Relaxed structures from a DFT study of interstitial He at the antiphase boundary on (110) in SiC (F-43m)

They can include metastable forms and reference structures, such as a clean host or a free molecule. Learned potentials proposed many of the starting structures, and made any amorphous part.

A guest at one site (C176HeSi176), relaxed in r2SCAN:
353
Lattice="6.1609 -8.7129 0 6.1609 8.7129 0 0 0 34.0665" pbc="T T T"
Si 4.621 -6.327 0.672
Si 7.701 -6.326 0.673
C 6.161 -5.237 0.679
Si 1.54 -1.97 0.673
Si 4.621 -1.97 0.673
Si 7.701 -1.97 0.672
Si 10.782 -1.97 0.672
C 3.08 -0.881 0.681
C 6.161 -0.881 0.679
C 9.241 -0.881 0.679
Si 4.621 2.386 0.673
Si 7.701 2.386 0.672
C 3.08 3.476 0.679
C 6.161 3.476 0.679
C 9.241 3.475 0.679
C 6.161 7.832 0.679
Si 6.161 -8.503 2.223
Si 3.08 -4.146 2.223
Si 6.161 -4.146 2.223
Si 9.241 -4.146 2.222
C 4.621 -3.058 2.207
C 7.701 -3.058 2.206
Si 3.08 0.21 2.224
Si 6.161 0.21 2.223
Si 9.241 0.21 2.222
C 1.54 1.298 2.206
C 4.621 1.298 2.206
C 7.701 1.298 2.206
C 10.782 1.298 2.206
Si 6.161 4.567 2.223
C 4.621 5.655 2.206
C 7.701 5.654 2.207
Si 4.621 -6.326 3.739
Si 7.701 -6.326 3.739
Si 1.54 -1.97 3.739
Si 4.621 -1.97 3.739
Si 7.701 -1.97 3.739
Si 10.782 -1.97 3.739
Si 4.621 2.387 3.739
Si 7.701 2.387 3.739
C 6.161 -5.239 3.775
C 3.08 -0.883 3.776
C 6.161 -0.883 3.775
C 9.241 -0.883 3.774
C 3.08 3.474 3.775
C 6.161 3.474 3.775
C 9.241 3.473 3.775
C 6.161 7.83 3.775
Si 6.161 -8.499 5.326
Si 3.081 -4.143 5.326
Si 6.161 -4.143 5.326
Si 9.241 -4.143 5.326
C 4.621 -3.061 5.252
C 7.701 -3.061 5.252
Si 3.081 0.214 5.327
Si 6.161 0.213 5.326
Si 9.241 0.214 5.326
C 1.54 1.295 5.252
C 4.621 1.295 5.252
C 7.701 1.295 5.252
C 10.782 1.295 5.252
Si 6.161 4.57 5.326
C 4.621 5.652 5.252
C 7.701 5.651 5.252
Si 4.621 -6.337 6.776
Si 7.701 -6.337 6.776
Si 1.54 -1.98 6.776
Si 4.621 -1.98 6.776
Si 7.701 -1.98 6.776
Si 10.782 -1.98 6.776
Si 4.621 2.376 6.776
Si 7.701 2.376 6.776
C 6.161 -5.243 6.906
C 3.081 -0.887 6.906
C 6.161 -0.887 6.906
C 9.242 -0.887 6.906
C 3.081 3.47 6.906
C 6.161 3.47 6.906
C 9.242 3.47 6.906
C 6.161 7.826 6.906
C 6.161 -4.556 8.392
C 3.081 -0.199 8.392
C 6.161 -0.199 8.392
C 9.242 -0.199 8.392
C 3.081 4.157 8.392
C 6.161 4.157 8.392
C 9.242 4.157 8.392
C 6.161 8.514 8.392
Si 4.621 -3.462 8.522
Si 7.701 -3.462 8.522
Si 1.54 0.894 8.522
Si 4.621 0.894 8.522
Si 7.701 0.894 8.522
Si 10.782 0.894 8.522
Si 4.621 5.251 8.522
Si 7.701 5.251 8.522
Si 6.161 -5.656 9.972
C 4.621 -2.381 10.047
C 7.701 -2.381 10.046
Si 3.081 -1.299 9.972
Si 6.161 -1.299 9.972
Si 9.242 -1.299 9.972
C 1.541 1.976 10.046
C 4.621 1.975 10.046
C 7.701 1.975 10.047
C 10.782 1.975 10.047
Si 3.081 3.057 9.972
Si 6.161 3.057 9.972
Si 9.242 3.057 9.972
C 4.621 6.332 10.047
C 7.701 6.332 10.047
Si 6.161 7.413 9.972
C 6.161 -4.56 11.524
C 3.081 -0.203 11.524
C 6.161 -0.203 11.524
C 9.242 -0.203 11.524
C 3.081 4.153 11.524
C 6.161 4.153 11.524
C 9.242 4.153 11.524
C 6.161 8.51 11.524
Si 4.621 -3.473 11.559
Si 7.702 -3.473 11.559
Si 1.541 0.884 11.559
Si 4.621 0.884 11.559
Si 7.701 0.884 11.56
Si 10.782 0.884 11.56
Si 4.621 5.24 11.559
Si 7.702 5.24 11.559
Si 6.161 -5.653 13.076
C 4.621 -2.384 13.092
C 7.702 -2.384 13.092
Si 3.081 -1.296 13.075
Si 6.161 -1.296 13.076
Si 9.242 -1.296 13.076
C 1.541 1.972 13.092
C 4.621 1.972 13.092
C 7.702 1.972 13.093
C 10.782 1.972 13.092
Si 3.081 3.06 13.075
Si 6.161 3.06 13.076
Si 9.242 3.06 13.076
C 4.621 6.329 13.092
C 7.702 6.329 13.092
Si 6.161 7.417 13.076
C 6.161 -4.562 14.619
Si 4.621 -3.472 14.626
Si 7.702 -3.472 14.626
C 3.081 -0.205 14.619
C 6.161 -0.205 14.619
C 9.242 -0.205 14.62
Si 1.541 0.884 14.625
Si 4.621 0.884 14.625
Si 7.702 0.884 14.626
Si 10.782 0.884 14.626
C 3.081 4.151 14.619
C 6.161 4.151 14.619
C 9.242 4.151 14.62
Si 4.621 5.241 14.626
Si 7.702 5.241 14.626
C 6.161 8.508 14.619
Si 6.161 -5.652 16.163
C 4.621 -2.384 16.163
C 7.702 -2.384 16.163
Si 3.081 -1.296 16.162
Si 6.162 -1.296 16.163
Si 9.242 -1.295 16.163
C 1.541 1.972 16.162
C 4.621 1.972 16.162
C 7.702 1.972 16.163
C 10.782 1.972 16.163
Si 3.081 3.061 16.162
Si 6.161 3.061 16.163
Si 9.242 3.061 16.163
C 4.621 6.329 16.163
C 7.702 6.328 16.163
Si 6.161 7.417 16.163
C 6.161 -4.562 17.707
Si 4.621 -3.473 17.7
Si 7.702 -3.473 17.699
C 3.081 -0.206 17.705
C 6.162 -0.206 17.706
C 9.242 -0.205 17.707
Si 1.541 0.884 17.698
Si 4.621 0.883 17.698
Si 7.702 0.884 17.7
Si 10.782 0.884 17.7
C 3.081 4.151 17.706
C 6.161 4.151 17.707
C 9.242 4.151 17.707
Si 4.621 5.24 17.699
Si 7.702 5.24 17.7
C 6.161 8.507 17.706
Si 6.161 -5.653 19.25
C 4.621 -2.385 19.233
C 7.702 -2.385 19.234
Si 3.081 -1.297 19.248
Si 6.162 -1.297 19.25
C 1.54 1.971 19.231
C 4.622 1.971 19.231
C 7.702 1.972 19.235
C 10.782 1.972 19.235
Si 3.081 3.058 19.248
Si 6.161 3.06 19.25
C 4.621 6.328 19.234
C 7.702 6.328 19.233
Si 6.161 7.416 19.25
Si 9.242 -1.297 19.251
Si 9.242 3.06 19.251
C 6.161 -4.56 20.802
Si 4.621 -3.473 20.767
Si 7.703 -3.475 20.766
C 3.081 -0.204 20.799
C 6.162 -0.204 20.802
C 9.242 -0.203 20.804
Si 1.541 0.882 20.762
Si 4.621 0.882 20.762
Si 7.702 0.883 20.768
Si 10.782 0.883 20.768
C 3.081 4.15 20.8
C 6.162 4.153 20.802
C 9.242 4.152 20.803
Si 4.62 5.238 20.766
Si 7.702 5.24 20.767
C 6.161 8.508 20.802
C 4.621 -2.382 22.279
C 7.703 -2.384 22.278
C 1.538 1.975 22.272
C 4.624 1.975 22.272
C 7.702 1.975 22.282
C 10.781 1.975 22.282
C 4.62 6.329 22.278
C 7.702 6.331 22.279
Si 6.16 -5.655 22.354
Si 3.081 -1.301 22.351
Si 6.164 -1.305 22.352
Si 9.242 -1.3 22.355
Si 3.081 3.055 22.354
Si 6.163 3.058 22.354
Si 9.242 3.058 22.357
Si 6.159 7.408 22.352
Si 4.623 -3.461 23.804
Si 7.703 -3.46 23.805
Si 1.51 0.893 23.79
Si 4.652 0.893 23.79
Si 7.704 0.894 23.808
Si 10.78 0.894 23.808
Si 4.62 5.253 23.805
Si 7.7 5.252 23.804
C 6.161 -4.552 23.934
C 3.081 -0.209 23.926
C 6.173 -0.211 23.931
C 9.242 -0.199 23.939
C 3.081 4.161 23.933
C 6.162 4.16 23.934
C 9.242 4.16 23.938
C 6.149 8.502 23.931
C 6.137 -5.217 25.432
C 3.081 -0.919 25.427
C 6.162 -0.887 25.425
C 9.242 -0.886 25.426
He 3.081 1.206 25.413
C 3.081 3.474 25.42
C 6.185 3.495 25.432
C 9.242 3.474 25.426
C 6.16 7.826 25.425
Si 4.615 -6.333 25.557
Si 7.649 -6.306 25.555
Si 1.536 -1.987 25.555
Si 4.626 -1.987 25.555
Si 7.702 -1.98 25.555
Si 10.782 -1.98 25.555
Si 4.673 2.407 25.555
Si 7.707 2.38 25.557
Si 6.16 -8.497 27.009
Si 3.081 -4.139 27.01
Si 6.155 -4.131 27.015
Si 9.242 -4.143 27.002
Si 6.163 0.216 27.009
Si 9.242 0.215 27.007
Si 6.167 4.582 27.015
C 4.618 -3.054 27.089
C 7.701 -3.059 27.082
Si 3.081 0.187 27.053
C 1.533 1.296 27.086
C 4.629 1.296 27.086
C 7.703 1.298 27.081
C 10.78 1.298 27.081
C 4.621 5.654 27.082
C 7.704 5.659 27.089
Si 4.621 -6.324 28.596
Si 7.699 -6.326 28.596
C 6.16 -5.236 28.562
Si 1.538 -1.971 28.605
Si 4.624 -1.971 28.605
Si 7.702 -1.969 28.597
Si 10.781 -1.969 28.597
C 3.081 -0.89 28.587
C 6.162 -0.883 28.562
C 9.242 -0.881 28.56
Si 4.623 2.387 28.595
Si 7.702 2.389 28.596
C 3.081 3.474 28.558
C 6.162 3.477 28.562
C 9.242 3.476 28.561
C 6.16 7.83 28.562
Si 6.161 -8.502 30.114
Si 3.081 -4.146 30.115
Si 6.162 -4.146 30.115
Si 9.242 -4.147 30.111
C 4.622 -3.059 30.135
C 7.702 -3.058 30.13
Si 3.081 0.214 30.126
Si 6.161 0.211 30.114
Si 9.241 0.211 30.113
C 1.54 1.3 30.132
C 4.621 1.3 30.132
C 7.701 1.299 30.13
C 10.782 1.299 30.13
Si 6.16 4.567 30.115
C 4.62 5.655 30.13
C 7.7 5.653 30.135
Si 4.621 -6.326 31.665
Si 7.701 -6.326 31.666
C 6.161 -5.237 31.659
Si 1.54 -1.97 31.667
Si 4.621 -1.97 31.667
Si 7.702 -1.97 31.664
Si 10.781 -1.97 31.664
C 3.08 -0.881 31.664
C 6.161 -0.88 31.658
C 9.241 -0.88 31.657
Si 4.621 2.387 31.666
Si 7.701 2.386 31.665
C 3.081 3.476 31.657
C 6.161 3.476 31.659
C 9.241 3.476 31.658
C 6.161 7.832 31.658
Si 6.161 -8.503 33.202
Si 3.081 -4.147 33.202
Si 6.161 -4.147 33.202
Si 9.241 -4.147 33.201
C 4.621 -3.058 33.203
C 7.701 -3.058 33.201
Si 3.08 0.21 33.206
Si 6.161 0.21 33.202
Si 9.241 0.21 33.201
C 1.54 1.298 33.203
C 4.621 1.298 33.203
C 7.701 1.298 33.201
C 10.782 1.298 33.201
Si 6.161 4.566 33.202
C 4.621 5.655 33.201
C 7.701 5.654 33.203

A guest at one site (C176HeSi176), relaxed in r2SCAN:
353
Lattice="6.1609 -8.7129 0 6.1609 8.7129 0 0 0 34.0665" pbc="T T T"
Si 7.679 -6.329 0.648
Si 4.643 2.384 0.648
C 3.081 3.503 0.633
Si 4.617 -6.33 0.67
C 6.152 -5.235 0.673
Si 1.537 -1.976 0.667
Si 4.624 -1.976 0.667
Si 7.702 -1.974 0.663
Si 10.782 -1.974 0.663
C 3.081 -0.892 0.671
C 6.165 -0.888 0.671
C 9.242 -0.885 0.675
Si 7.706 2.382 0.67
C 6.171 3.478 0.673
C 9.242 3.474 0.677
C 6.157 7.824 0.671
Si 6.143 -8.52 2.222
Si 3.081 -4.149 2.223
Si 6.161 -4.149 2.223
Si 9.242 -4.118 2.222
C 4.621 -3.061 2.206
C 7.696 -3.052 2.206
Si 3.081 0.176 2.223
Si 6.18 0.193 2.222
Si 9.242 0.206 2.222
C 1.501 1.268 2.207
C 4.661 1.268 2.207
C 7.708 1.294 2.206
C 10.775 1.294 2.206
He 3.081 2.392 2.219
Si 6.162 4.564 2.223
C 4.626 5.661 2.206
C 7.701 5.652 2.206
Si 4.617 -6.33 3.741
Si 1.537 -1.976 3.744
Si 4.624 -1.976 3.744
Si 7.701 -1.973 3.748
Si 10.782 -1.973 3.748
Si 7.706 2.383 3.741
Si 7.678 -6.33 3.765
C 6.151 -5.237 3.782
C 3.081 -0.894 3.783
C 6.165 -0.89 3.782
C 9.242 -0.886 3.778
Si 4.644 2.383 3.765
C 3.081 3.496 3.821
C 6.171 3.476 3.782
C 9.242 3.472 3.777
C 6.157 7.823 3.782
Si 6.158 -8.506 5.335
Si 3.081 -4.145 5.331
Si 6.16 -4.142 5.335
C 4.62 -3.063 5.259
C 7.699 -3.059 5.264
Si 3.081 0.21 5.333
Si 6.164 0.207 5.334
Si 9.242 0.21 5.331
C 1.536 1.288 5.269
C 4.625 1.288 5.269
C 7.702 1.293 5.256
C 10.781 1.293 5.256
Si 6.163 4.57 5.336
C 7.702 5.649 5.259
C 4.623 5.654 5.264
Si 9.242 -4.134 5.353
Si 4.621 -6.339 6.782
Si 7.701 -6.337 6.789
Si 1.541 -1.982 6.784
Si 4.621 -1.982 6.784
Si 7.7 -1.98 6.787
Si 10.783 -1.98 6.787
Si 4.621 2.375 6.79
Si 7.701 2.374 6.782
C 6.161 -5.245 6.914
C 3.081 -0.888 6.914
C 6.162 -0.889 6.916
C 9.242 -0.887 6.913
C 3.081 3.471 6.924
C 6.162 3.468 6.914
C 9.242 3.467 6.912
C 6.161 7.824 6.917
C 6.161 -4.557 8.4
C 3.081 -0.201 8.4
C 6.161 -0.2 8.401
C 9.242 -0.2 8.4
C 3.081 4.155 8.408
C 6.161 4.156 8.4
C 9.241 4.155 8.398
C 6.161 8.513 8.401
Si 4.621 -3.464 8.529
Si 7.702 -3.463 8.532
Si 1.541 0.893 8.533
Si 4.621 0.893 8.533
Si 7.701 0.893 8.529
Si 10.782 0.893 8.529
Si 4.62 5.249 8.532
Si 7.701 5.249 8.529
Si 6.161 -5.657 9.98
Si 3.081 -1.301 9.98
Si 6.161 -1.3 9.98
Si 9.242 -1.3 9.98
Si 3.081 3.056 9.984
Si 6.161 3.056 9.98
Si 9.242 3.056 9.979
Si 6.161 7.413 9.981
C 4.621 -2.382 10.054
C 7.701 -2.381 10.055
C 1.54 1.974 10.056
C 4.621 1.975 10.056
C 7.701 1.975 10.053
C 10.782 1.975 10.053
C 4.621 6.332 10.055
C 7.701 6.331 10.054
C 6.161 -4.56 11.531
C 3.081 -0.204 11.531
C 6.161 -0.204 11.532
C 9.242 -0.203 11.531
C 3.081 4.153 11.534
C 6.161 4.153 11.531
C 9.242 4.153 11.53
C 6.161 8.509 11.532
Si 4.621 -3.473 11.567
Si 7.701 -3.473 11.568
Si 1.54 0.883 11.568
Si 4.621 0.883 11.568
Si 7.701 0.883 11.567
Si 10.782 0.883 11.567
Si 4.621 5.24 11.568
Si 7.701 5.239 11.567
Si 6.161 -5.653 13.083
C 4.621 -2.384 13.099
C 7.701 -2.384 13.1
Si 3.081 -1.297 13.083
Si 6.161 -1.297 13.083
Si 9.242 -1.297 13.083
C 1.54 1.972 13.1
C 4.621 1.972 13.1
C 7.701 1.972 13.099
C 10.782 1.972 13.099
Si 3.081 3.06 13.084
Si 6.161 3.06 13.083
Si 9.242 3.06 13.082
C 4.621 6.329 13.1
C 7.701 6.328 13.099
Si 6.161 7.416 13.083
C 6.161 -4.562 14.626
Si 4.621 -3.472 14.633
Si 7.701 -3.472 14.633
C 3.081 -0.205 14.626
C 6.161 -0.205 14.626
C 9.242 -0.205 14.626
Si 1.54 0.884 14.633
Si 4.621 0.884 14.633
Si 7.701 0.884 14.633
Si 10.782 0.884 14.633
C 3.081 4.151 14.627
C 6.161 4.151 14.626
C 9.242 4.151 14.626
Si 4.621 5.241 14.633
Si 7.701 5.24 14.633
C 6.161 8.508 14.626
Si 6.161 -5.652 16.169
C 4.621 -2.384 16.169
C 7.701 -2.384 16.17
Si 3.081 -1.296 16.169
Si 6.161 -1.296 16.169
Si 9.242 -1.295 16.169
C 1.54 1.972 16.17
C 4.621 1.972 16.17
C 7.701 1.972 16.169
C 10.782 1.972 16.169
Si 3.081 3.061 16.17
Si 6.161 3.061 16.169
Si 9.242 3.061 16.169
C 4.621 6.329 16.17
C 7.701 6.329 16.169
Si 6.161 7.417 16.169
C 6.161 -4.562 17.713
Si 4.621 -3.472 17.706
Si 7.701 -3.472 17.706
C 3.081 -0.205 17.713
C 6.161 -0.205 17.713
C 9.242 -0.205 17.713
Si 1.54 0.884 17.706
Si 4.621 0.884 17.706
Si 7.701 0.884 17.706
Si 10.782 0.884 17.706
C 3.081 4.151 17.713
C 6.161 4.151 17.713
C 9.242 4.151 17.713
Si 4.621 5.241 17.706
Si 7.701 5.241 17.706
C 6.161 8.508 17.713
C 4.621 -2.384 19.239
C 7.701 -2.384 19.239
C 1.54 1.972 19.239
C 4.621 1.972 19.239
C 7.701 1.972 19.239
C 10.782 1.972 19.239
C 4.621 6.329 19.239
C 7.701 6.329 19.239
Si 6.161 -5.653 19.256
Si 3.081 -1.297 19.256
Si 6.161 -1.296 19.256
Si 9.242 -1.296 19.256
Si 3.081 3.06 19.256
Si 6.161 3.06 19.256
Si 9.242 3.06 19.256
Si 6.161 7.416 19.256
C 6.161 -4.56 20.807
Si 4.621 -3.473 20.772
Si 7.701 -3.473 20.772
C 3.081 -0.203 20.807
C 6.161 -0.203 20.807
C 9.242 -0.203 20.807
Si 1.54 0.883 20.772
Si 4.621 0.883 20.772
Si 7.701 0.883 20.772
Si 10.782 0.883 20.772
C 3.081 4.153 20.807
C 6.161 4.153 20.807
C 9.242 4.153 20.807
Si 4.621 5.24 20.772
Si 7.701 5.24 20.772
C 6.161 8.51 20.807
C 4.621 -2.381 22.284
C 7.701 -2.381 22.284
C 1.54 1.975 22.284
C 4.621 1.975 22.284
C 7.701 1.975 22.284
C 10.782 1.975 22.284
C 4.621 6.332 22.284
C 7.701 6.332 22.284
Si 6.161 -5.656 22.359
Si 3.081 -1.3 22.359
Si 6.161 -1.3 22.359
Si 9.242 -1.3 22.359
Si 3.081 3.057 22.358
Si 6.161 3.057 22.359
Si 9.242 3.057 22.359
Si 6.161 7.413 22.359
Si 4.621 -3.463 23.808
Si 7.701 -3.463 23.808
Si 1.54 0.894 23.808
Si 4.621 0.894 23.808
Si 7.701 0.894 23.808
Si 10.782 0.894 23.808
Si 7.701 5.25 23.808
Si 4.621 5.25 23.808
C 6.161 -4.556 23.938
C 3.081 -0.2 23.938
C 6.161 -0.2 23.938
C 9.242 -0.2 23.938
C 3.081 4.157 23.937
C 6.161 4.157 23.938
C 9.242 4.156 23.939
C 6.161 8.513 23.938
C 6.161 -5.244 25.424
C 3.081 -0.888 25.424
C 6.161 -0.887 25.424
C 9.242 -0.887 25.424
C 3.081 3.469 25.422
C 6.161 3.469 25.424
C 9.242 3.469 25.425
C 6.161 7.825 25.424
Si 4.621 -6.337 25.554
Si 7.701 -6.337 25.553
Si 1.54 -1.981 25.554
Si 4.621 -1.981 25.554
Si 7.701 -1.981 25.553
Si 10.782 -1.981 25.553
Si 4.621 2.376 25.553
Si 7.701 2.375 25.554
Si 6.161 -8.5 27.003
Si 3.081 -4.144 27.004
Si 6.161 -4.144 27.004
Si 9.242 -4.144 27.001
Si 3.081 0.212 27.003
Si 6.161 0.212 27.003
Si 9.242 0.213 27.004
Si 6.161 4.569 27.004
C 4.621 -3.063 27.078
C 7.701 -3.062 27.077
C 1.54 1.294 27.077
C 4.621 1.294 27.077
C 7.701 1.294 27.079
C 10.782 1.294 27.079
C 4.621 5.651 27.077
C 7.701 5.65 27.078
Si 4.621 -6.327 28.592
Si 7.702 -6.327 28.589
C 6.161 -5.24 28.555
Si 1.54 -1.971 28.591
Si 4.621 -1.971 28.591
Si 7.701 -1.97 28.59
Si 10.782 -1.97 28.59
C 3.081 -0.884 28.555
C 6.161 -0.884 28.555
C 9.242 -0.884 28.555
Si 4.621 2.386 28.589
Si 7.701 2.386 28.592
C 3.081 3.473 28.55
C 6.161 3.473 28.555
C 9.242 3.472 28.556
C 6.161 7.829 28.555
Si 6.162 -8.503 30.106
Si 3.081 -4.148 30.109
Si 6.161 -4.147 30.107
Si 9.242 -4.148 30.1
C 4.621 -3.06 30.125
C 7.701 -3.059 30.122
Si 3.081 0.209 30.106
Si 6.161 0.209 30.106
Si 9.242 0.209 30.108
C 1.541 1.297 30.12
C 4.621 1.297 30.12
C 7.701 1.297 30.125
C 10.782 1.297 30.125
Si 6.161 4.566 30.107
C 4.621 5.653 30.122
C 7.702 5.653 30.125
C 6.161 -0.882 31.649
C 3.081 3.474 31.639
C 6.162 7.831 31.649
Si 4.621 -6.329 31.66
Si 7.702 -6.328 31.652
C 6.161 -5.239 31.651
Si 1.541 -1.971 31.658
Si 4.621 -1.971 31.658
Si 7.7 -1.97 31.655
Si 10.783 -1.97 31.655
C 3.081 -0.882 31.651
C 9.242 -0.882 31.651
Si 4.621 2.385 31.652
Si 7.701 2.384 31.66
C 6.161 3.474 31.651
C 9.242 3.473 31.653
Si 6.159 -8.509 33.194
Si 3.081 -4.149 33.197
Si 6.16 -4.147 33.193
Si 9.242 -4.137 33.174
C 4.62 -3.06 33.195
C 7.699 -3.056 33.189
Si 3.081 0.207 33.196
Si 6.164 0.204 33.194
Si 9.242 0.206 33.197
C 1.537 1.292 33.187
C 4.625 1.292 33.187
C 7.702 1.296 33.198
C 10.781 1.296 33.198
Si 6.162 4.566 33.193
C 4.624 5.657 33.189
C 7.702 5.653 33.195
